Relaxed crystal structures

LiGaGe6 (P61), relaxed in r2SCAN+rVV10:
{"group": "P6_1", "cell": {"a": 15.096, "c": 5.33}, "sites": [["Li", "6a", 0.6636, 0.101, 0.1663], ["Ga", "6a", 0.8449, 0.3055, 0.2259], ["Ge", "6a", 0.1304, 0.165, 0.2099], ["Ge", "6a", 0.4175, 0.0233, 0.2177], ["Ge", "6a", 0.7045, 0.8776, 0.2188], ["Ge", "6a", 0.9946, 0.744, 0.2142], ["Ge", "6a", 0.2761, 0.5955, 0.2276], ["Ge", "6a", 0.565, 0.4548, 0.2293]]}

LiTaI6 (R-3), relaxed in r2SCAN+rVV10:
{"group": "R-3", "cell": {"a": 7.073, "c": 19.346}, "sites": [["Li", "3b", 0, 0, 0.5], ["Ta", "3a", 0, 0, 0], ["I", "18f", 0.3226, 0.3155, 0.0812]]}

NaLiTe6 (P3m1), relaxed in r2SCAN+rVV10:
{"group": "P3m1", "cell": {"a": 8.718, "c": 10.669}, "sites": [["Na", "1a", 0, 0, 0], ["Na", "1a", 0, 0, 0.4937], ["Na", "1b", "1/3", "2/3", 0.6534], ["Li", "1b", "1/3", "2/3", 0.1569], ["Li", "1c", "2/3", "1/3", 0.3272], ["Li", "1c", "2/3", "1/3", 0.8295], ["Te", "3d", 0.1668, 0.8332, 0.8271], ["Te", "3d", 0.1708, 0.8292, 0.3218], ["Te", "3d", 0.5001, 0.4999, 0.9936], ["Te", "3d", 0.5047, 0.4953, 0.4883], ["Te", "3d", 0.8285, 0.1715, 0.1649], ["Te", "3d", 0.8291, 0.1709, 0.665]]}

LiAgTe6 (P1), relaxed in r2SCAN+rVV10:
{"group": "P1", "cell": {"a": 4.372, "b": 4.428, "c": 13.802, "alpha": 78.97, "beta": 89.05, "gamma": 115.11}, "sites": [["Li", "1a", 0.2906, 0.0152, 0.792], ["Ag", "1a", 1.0664, 0.7999, 1.004], ["Te", "1a", -0.0972, 0.3385, -0.1194], ["Te", "1a", 1.2982, 0.3054, 0.1078], ["Te", "1a", 0.7441, 1.0001, 0.2574], ["Te", "1a", -0.0259, 0.5846, 0.4008], ["Te", "1a", 1.1919, 0.0018, 0.5429], ["Te", "1a", 0.6652, 0.6869, 0.7001]]}

LiTe3 (C2), no spin, relaxed in r2SCAN+rVV10:
{"group": "C2", "cell": {"a": 8.825, "b": 4.395, "c": 13.228, "beta": 100.2}, "sites": [["Li", "4c", 0.1228, 0, 0.1064], ["Te", "4c", 0.0567, 0.6096, 0.7227], ["Te", "4c", 0.0966, 0.011, 0.4272], ["Te", "4c", 0.1819, 0.0018, 0.8902]]}

LiAlGe6 (P-1), relaxed in r2SCAN+rVV10:
{"group": "P-1", "cell": {"a": 7.053, "b": 7.071, "c": 7.075, "alpha": 99.62, "beta": 99.77, "gamma": 99.71}, "sites": [["Li", "2i", 0.7653, 0.1973, 0.9103], ["Al", "2i", 0.6906, 0.4172, 0.268], ["Ge", "2i", 0.1212, 0.1351, 0.128], ["Ge", "2i", 0.2776, 0.7009, 0.4209], ["Ge", "2i", 0.8404, 0.9838, 0.5536], ["Ge", "2i", 0.4056, 0.2602, 0.6963], ["Ge", "2i", 0.9808, 0.5398, 0.83], ["Ge", "2i", 0.56, 0.8397, 0.9807]]}

LiGa6Ge (R-3m), no spin, relaxed in r2SCAN+rVV10:
{"group": "R-3m", "cell": {"a": 8.136, "c": 16.915}, "sites": [["Li", "6c", 0, 0, 0.2562], ["Ge", "6c", 0, 0, 0.4232], ["Ga", "18h", 0.8894, 0.1106, 0.1126], ["Ga", "18h", 0.1737, 0.8263, 0.0314]]}

LiGa6Si (R-3m), relaxed in r2SCAN:
{"group": "R-3m", "cell": {"a": 8.098, "c": 16.871}, "sites": [["Li", "6c", 0, 0, 0.256], ["Si", "6c", 0, 0, 0.4255], ["Ga", "18h", 0.8885, 0.1115, 0.1116], ["Ga", "18h", 0.1762, 0.8238, 0.0323]]}

LiGa6Si (R-3m), relaxed in r2SCAN+rVV10:
{"group": "R-3m", "cell": {"a": 8.063, "c": 16.83}, "sites": [["Li", "6c", 0, 0, 0.2559], ["Si", "6c", 0, 0, 0.4257], ["Ga", "18h", 0.8885, 0.1115, 0.1117], ["Ga", "18h", 0.1764, 0.8236, 0.0321]]}

LiGa6Si (Cmce), relaxed in r2SCAN+rVV10:
{"group": "Cmce", "cell": {"a": 8.21, "b": 13.981, "c": 11.264}, "sites": [["Li", "8f", 0, 0.6536, 0.8631], ["Si", "8f", 0, 0.6597, 0.1166], ["Ga", "16g", 0.1588, 0.9432, 0.1662], ["Ga", "16g", 0.2538, 0.089, 0.045], ["Ga", "8f", 0, 0.1109, 0.1765], ["Ga", "8f", 0, 0.1808, 0.959]]}

LiAl6Si (R-3m), relaxed in r2SCAN+rVV10:
{"group": "R-3m", "cell": {"a": 8.274, "c": 17.51}, "sites": [["Li", "6c", 0, 0, 0.2535], ["Si", "6c", 0, 0, 0.4276], ["Al", "18h", 0.8892, 0.1108, 0.1101], ["Al", "18h", 0.1784, 0.8216, 0.0318]]}

LiGa6Si (Imma), relaxed in r2SCAN+rVV10:
{"group": "Imma", "cell": {"a": 8.16, "b": 14.367, "c": 11.424}, "sites": [["Li", "8h", 0, 0.0765, 0.6163], ["Si", "8h", 0, 0.1658, 0.376], ["Ga", "16j", 0.1612, 0.937, 0.1644], ["Ga", "16j", 0.2558, 0.0869, 0.0519], ["Ga", "8h", 0, 0.097, 0.1819], ["Ga", "8h", 0, 0.1692, 0.971]]}

LiGa6Si (Cmc21), relaxed in r2SCAN+rVV10:
{"group": "Cmc2_1", "cell": {"a": 8.252, "b": 13.976, "c": 11.263}, "sites": [["Li", "4a", 0, 0.4115, 0.8631], ["Li", "4a", 0, 0.1997, 0.1143], ["Si", "4a", 0, 0.4091, 0.1205], ["Si", "4a", 0, 0.0931, 0.8927], ["Ga", "8b", 0.1569, 0.6937, 0.1728], ["Ga", "8b", 0.1572, 0.8112, 0.8386], ["Ga", "8b", 0.2491, 0.8409, 0.051], ["Ga", "8b", 0.2488, 0.6615, 0.9585], ["Ga", "4a", 0, 0.862, 0.1852], ["Ga", "4a", 0, 0.6414, 0.827], ["Ga", "4a", 0, 0.9346, 0.9684], ["Ga", "4a", 0, 0.57, 0.0471]]}

LiGa6Si (Imm2), relaxed in r2SCAN+rVV10:
{"group": "Imm2", "cell": {"a": 8.138, "b": 14.322, "c": 11.48}, "sites": [["Li", "4c", 0.3009, 0, 0.25], ["Li", "4d", 0, 0.8215, 0.5573], ["Si", "4d", 0, 0.9137, 0.3125], ["Si", "4d", 0, 0.5855, 0.5641], ["Ga", "8e", 0.1598, 0.6854, 0.1051], ["Ga", "8e", 0.1656, 0.819, 0.774], ["Ga", "8e", 0.2594, 0.836, -0.0119], ["Ga", "8e", 0.2577, 0.6685, 0.8887], ["Ga", "4d", 0, 0.8436, 0.1182], ["Ga", "4d", 0, 0.6623, 0.7573], ["Ga", "4d", 0, 0.9191, 0.9117], ["Ga", "4d", 0, 0.5817, -0.0335]]}
